Relaxed structures from a DFT study of BH2N(C(CH3)(NCH3))(CH3) adsorbed on Cu(111)

They can include metastable forms and reference structures, such as a clean host or a free molecule. Learned potentials proposed many of the starting structures, and made any amorphous part.

A slab (BC4Cu64H11N2), relaxed in rev-vdW-DF2 with the first 32 atoms held:
82
Lattice="10.2041 0 0 -5.102 8.837 0 0 0 25" pbc="T T F"
Cu 1.276 0.736 6
Cu 3.826 0.736 6
Cu 6.378 0.736 6
Cu 8.929 0.736 6
Cu 0 2.946 6
Cu 2.551 2.946 6
Cu 5.102 2.946 6
Cu 7.653 2.946 6
Cu -1.276 5.155 6
Cu 1.275 5.155 6
Cu 3.826 5.155 6
Cu 6.378 5.155 6
Cu -2.551 7.364 6
Cu 0 7.364 6
Cu 2.551 7.364 6
Cu 5.102 7.364 6
Cu 0 0 8.083
Cu 2.551 0 8.083
Cu 5.102 0 8.083
Cu 7.653 0 8.083
Cu -1.276 2.209 8.083
Cu 1.275 2.209 8.083
Cu 3.826 2.209 8.083
Cu 6.378 2.209 8.083
Cu -2.551 4.418 8.083
Cu 0 4.418 8.083
Cu 2.551 4.418 8.083
Cu 5.102 4.418 8.083
Cu -3.827 6.628 8.083
Cu -1.276 6.628 8.083
Cu 1.276 6.628 8.083
Cu 3.826 6.628 8.083
Cu -0.034 1.49 10.13
Cu 2.515 1.488 10.12
Cu 5.068 1.493 10.128
Cu 7.62 1.493 10.142
Cu -1.309 3.704 10.139
Cu 1.235 3.707 10.136
Cu 6.344 3.702 10.147
Cu -2.586 5.913 10.13
Cu -3.858 8.123 10.122
Cu 3.792 3.716 10.154
Cu -0.03 5.931 10.182
Cu 2.518 5.92 10.178
Cu 5.053 5.906 10.164
Cu -1.281 8.104 10.178
Cu 1.229 8.109 10.197
Cu 3.777 8.12 10.156
Cu 1.227 0.767 12.192
Cu 3.775 0.788 12.163
Cu 6.333 0.805 12.181
Cu 8.89 0.787 12.19
Cu 2.502 2.935 12.166
Cu -0.054 2.969 12.182
Cu 5.063 2.971 12.201
Cu 7.609 2.981 12.218
Cu -1.342 5.166 12.175
Cu 1.241 5.153 12.206
Cu 6.337 5.179 12.202
Cu -2.618 7.385 12.172
Cu 5.092 7.415 12.173
Cu 3.78 5.162 12.286
Cu 2.511 7.423 12.256
Cu -0.057 7.394 12.394
B 2.498 6.009 13.898
H 2.584 7.256 14.027
H 3.578 5.432 14.128
N -0.092 7.214 14.445
H 4.128 0.269 14.553
N 1.384 5.421 14.708
H 2.427 3.611 14.778
H -2.086 7.787 14.974
C 0.292 6.16 15.123
C -1.041 8.137 15.072
H 0.722 3.463 15.238
C 1.611 4.105 15.32
H -0.814 8.312 16.136
H -0.82 4.667 16.176
H 1.901 4.199 16.38
C -0.417 5.675 16.36
H -1.257 6.32 16.625
H 0.264 5.602 17.221

A slab (BC4Cu64H11N2), relaxed in rev-vdW-DF2 with the first 32 atoms held:
82
Lattice="10.2041 0 0 -5.102 8.837 0 0 0 25" pbc="T T F"
Cu 1.276 0.736 6
Cu 3.826 0.736 6
Cu 6.378 0.736 6
Cu 8.929 0.736 6
Cu 0 2.946 6
Cu 2.551 2.946 6
Cu 5.102 2.946 6
Cu 7.653 2.946 6
Cu -1.276 5.155 6
Cu 1.275 5.155 6
Cu 3.826 5.155 6
Cu 6.378 5.155 6
Cu -2.551 7.364 6
Cu 0 7.364 6
Cu 2.551 7.364 6
Cu 5.102 7.364 6
Cu 0 0 8.083
Cu 2.551 0 8.083
Cu 5.102 0 8.083
Cu 7.653 0 8.083
Cu -1.276 2.209 8.083
Cu 1.275 2.209 8.083
Cu 3.826 2.209 8.083
Cu 6.378 2.209 8.083
Cu -2.551 4.418 8.083
Cu 0 4.418 8.083
Cu 2.551 4.418 8.083
Cu 5.102 4.418 8.083
Cu -3.827 6.628 8.083
Cu -1.276 6.628 8.083
Cu 1.276 6.628 8.083
Cu 3.826 6.628 8.083
Cu -0.033 1.492 10.13
Cu 7.612 1.489 10.145
Cu -1.302 3.699 10.13
Cu 1.239 3.7 10.131
Cu 3.784 3.701 10.126
Cu 6.347 3.7 10.134
Cu -2.581 5.909 10.137
Cu 5.068 5.912 10.136
Cu -3.863 8.126 10.13
Cu 2.533 1.482 10.167
Cu 5.06 1.484 10.15
Cu -0.037 5.925 10.161
Cu 2.508 5.94 10.182
Cu -1.301 8.124 10.173
Cu 1.249 8.109 10.195
Cu 3.764 8.111 10.176
Cu 1.221 0.761 12.197
Cu 6.325 0.796 12.2
Cu 8.899 0.784 12.176
Cu -0.047 2.966 12.207
Cu 2.5 2.982 12.199
Cu 5.054 3.012 12.162
Cu 7.613 2.982 12.184
Cu 1.225 5.143 12.185
Cu -1.335 5.161 12.189
Cu 3.793 5.162 12.169
Cu 6.336 5.177 12.205
Cu -2.636 7.369 12.169
Cu 5.074 7.39 12.176
Cu 3.776 0.789 12.29
Cu -0.048 7.352 12.253
Cu 2.52 7.386 12.392
B -0.034 8.775 13.889
H -0.122 7.528 14.02
H 3.985 0.514 14.117
N 2.545 7.565 14.449
H 3.435 5.678 14.562
N 6.176 0.525 14.705
H 5.145 2.343 14.755
H 4.544 7.002 14.971
C 3.501 6.65 15.075
C 2.169 8.627 15.118
H 6.842 2.478 15.246
C 5.948 1.843 15.311
H 8.442 1.276 16.112
H 3.279 6.479 16.141
C 7.997 0.294 16.338
H 5.637 1.751 16.365
H 3.707 8.463 16.632
H 7.319 0.432 17.193

A slab (BC4Cu64H11N2), relaxed in rev-vdW-DF2 with the first 32 atoms held:
82
Lattice="10.2041 0 0 -5.102 8.837 0 0 0 25" pbc="T T F"
Cu 1.276 0.736 6
Cu 3.826 0.736 6
Cu 6.378 0.736 6
Cu 8.929 0.736 6
Cu 0 2.946 6
Cu 2.551 2.946 6
Cu 5.102 2.946 6
Cu 7.653 2.946 6
Cu -1.276 5.155 6
Cu 1.275 5.155 6
Cu 3.826 5.155 6
Cu 6.378 5.155 6
Cu -2.551 7.364 6
Cu 0 7.364 6
Cu 2.551 7.364 6
Cu 5.102 7.364 6
Cu 0 0 8.083
Cu 2.551 0 8.083
Cu 5.102 0 8.083
Cu 7.653 0 8.083
Cu -1.276 2.209 8.083
Cu 1.275 2.209 8.083
Cu 3.826 2.209 8.083
Cu 6.378 2.209 8.083
Cu -2.551 4.418 8.083
Cu 0 4.418 8.083
Cu 2.551 4.418 8.083
Cu 5.102 4.418 8.083
Cu -3.827 6.628 8.083
Cu -1.276 6.628 8.083
Cu 1.276 6.628 8.083
Cu 3.826 6.628 8.083
Cu -0.043 1.493 10.127
Cu 2.52 1.492 10.134
Cu 5.075 1.49 10.13
Cu 7.617 1.491 10.131
Cu 1.241 3.703 10.136
Cu 3.797 3.7 10.137
Cu 2.515 5.917 10.13
Cu -1.316 8.117 10.145
Cu 1.243 8.12 10.13
Cu -1.318 3.731 10.182
Cu 6.34 3.716 10.161
Cu -2.577 5.9 10.195
Cu -0.062 5.902 10.176
Cu 5.077 5.915 10.173
Cu -3.869 8.113 10.15
Cu 3.808 8.11 10.167
Cu 1.227 0.803 12.162
Cu 3.787 0.773 12.184
Cu 6.331 0.757 12.207
Cu 8.877 0.773 12.199
Cu 7.603 2.935 12.185
Cu -0.033 2.954 12.17
Cu 2.51 2.968 12.205
Cu 5.043 2.952 12.189
Cu 1.248 5.181 12.175
Cu 3.742 5.16 12.169
Cu -2.604 7.426 12.2
Cu -0.03 7.412 12.176
Cu 2.497 7.389 12.197
Cu 6.331 5.143 12.254
Cu 5.051 7.417 12.29
Cu -1.306 5.177 12.391
B 6.344 6.567 13.89
H 6.262 5.321 14.022
H 5.26 7.14 14.118
N -1.277 5.367 14.447
H -0.391 3.479 14.577
N -2.752 7.161 14.701
H 1.294 0.127 14.767
H 0.726 4.805 14.958
C -0.317 4.457 15.076
C -1.651 6.433 15.112
H 3.001 0.291 15.211
C -2.984 8.48 15.305
H -0.529 4.302 16.147
H -0.519 7.95 16.107
C -0.918 6.947 16.323
H -3.264 8.39 16.367
H -0.073 6.308 16.586
H -1.581 7.041 17.196

A slab (BC4Cu64H11N2), relaxed in rev-vdW-DF2 with the first 32 atoms held:
82
Lattice="10.2041 0 0 -5.102 8.837 0 0 0 25" pbc="T T F"
Cu 1.276 0.736 6
Cu 3.826 0.736 6
Cu 6.378 0.736 6
Cu 8.929 0.736 6
Cu 0 2.946 6
Cu 2.551 2.946 6
Cu 5.102 2.946 6
Cu 7.653 2.946 6
Cu -1.276 5.155 6
Cu 1.275 5.155 6
Cu 3.826 5.155 6
Cu 6.378 5.155 6
Cu -2.551 7.364 6
Cu 0 7.364 6
Cu 2.551 7.364 6
Cu 5.102 7.364 6
Cu 0 0 8.083
Cu 2.551 0 8.083
Cu 5.102 0 8.083
Cu 7.653 0 8.083
Cu -1.276 2.209 8.083
Cu 1.275 2.209 8.083
Cu 3.826 2.209 8.083
Cu 6.378 2.209 8.083
Cu -2.551 4.418 8.083
Cu 0 4.418 8.083
Cu 2.551 4.418 8.083
Cu 5.102 4.418 8.083
Cu -3.827 6.628 8.083
Cu -1.276 6.628 8.083
Cu 1.276 6.628 8.083
Cu 3.826 6.628 8.083
Cu 2.51 1.493 10.145
Cu 5.059 1.503 10.145
Cu -1.317 3.698 10.145
Cu 1.245 3.702 10.126
Cu -0.026 5.915 10.123
Cu 2.521 5.907 10.117
Cu -3.861 8.123 10.143
Cu -1.312 8.119 10.138
Cu 1.238 8.119 10.119
Cu -0.06 1.478 10.185
Cu 7.631 1.498 10.19
Cu 3.803 3.692 10.157
Cu 6.345 3.7 10.191
Cu -2.602 5.911 10.153
Cu 5.075 5.905 10.151
Cu 3.785 8.149 10.169
Cu 6.292 0.711 12.139
Cu -1.285 5.233 12.142
Cu 2.484 7.365 12.148
Cu 3.76 0.75 12.202
Cu 1.234 0.76 12.213
Cu -0.014 2.988 12.164
Cu 2.496 2.967 12.197
Cu 7.633 3.016 12.245
Cu 1.232 5.181 12.195
Cu 3.75 5.193 12.172
Cu -2.601 7.404 12.205
Cu -0.053 7.391 12.207
Cu 5.06 7.395 12.171
Cu 5.042 2.946 12.272
Cu 6.322 5.205 12.29
Cu 8.871 0.774 12.401
B 6.299 3.681 13.947
H 5.257 3.04 14.15
H 6.239 4.885 14.222
N 8.297 0.777 14.419
N 7.568 3.003 14.374
H -1.568 4.811 14.59
H 4.131 7.762 14.687
C 7.548 1.688 14.941
H -0.618 3.343 14.962
H 2.378 7.737 14.987
C -1.605 3.818 15.061
C 3.299 8.332 15.12
H 5.949 0.68 15.954
H -1.86 3.941 16.13
C 6.684 1.478 16.152
H 3.479 8.474 16.198
H 6.144 2.396 16.411
H 7.284 1.154 17.017
